Relaxed crystal structures

SrO (Pa-3), relaxed in r2SCAN:
{"group": "Pa-3", "cell": {"a": 6.806}, "sites": [["Sr", "8c", 0.1472, 0.1472, 0.1472], ["O", "8c", 0.3445, 0.3445, 0.3445]]}

SrO (P4/nmm), relaxed in r2SCANh:
{"group": "P4/nmm", "origin": 1, "cell": {"a": 4.415, "c": 3.4}, "sites": [["Sr", "2c", 0, 0.5, 0.3057], ["O", "2a", 0, 0, 0]]}

SrO (I-43d), relaxed in r2SCAN:
{"group": "I-43d", "cell": {"a": 7.928}, "sites": [["Sr", "12a", 0.375, 0, 0.25], ["O", "12b", 0.875, 0, 0.25]]}

SrO (R3m), relaxed in r2SCANh:
{"group": "R3m", "cell": {"a": 10.639, "c": 3.339}, "sites": [["Sr", "9b", 0.8953, 0.1047, 0.5], ["O", "9b", 0.1035, 0.8965, -0.0032]]}

SrO (P6222), relaxed in r2SCAN:
{"group": "P6_222", "cell": {"a": 3.722, "c": 9.412}, "sites": [["Sr", "3c", 0.5, 0, 0], ["O", "3d", 0.5, 0, 0.5]]}

SrO (Pm-3m), relaxed in r2SCANh:
{"group": "Pm-3m", "cell": {"a": 3.096}, "sites": [["Sr", "1a", 0, 0, 0], ["O", "1b", 0.5, 0.5, 0.5]]}

SrO (P4/nmm), relaxed in r2SCAN:
{"group": "P4/nmm", "origin": 1, "cell": {"a": 4.424, "c": 3.409}, "sites": [["Sr", "2c", 0, 0.5, 0.305], ["O", "2a", 0, 0, 0]]}
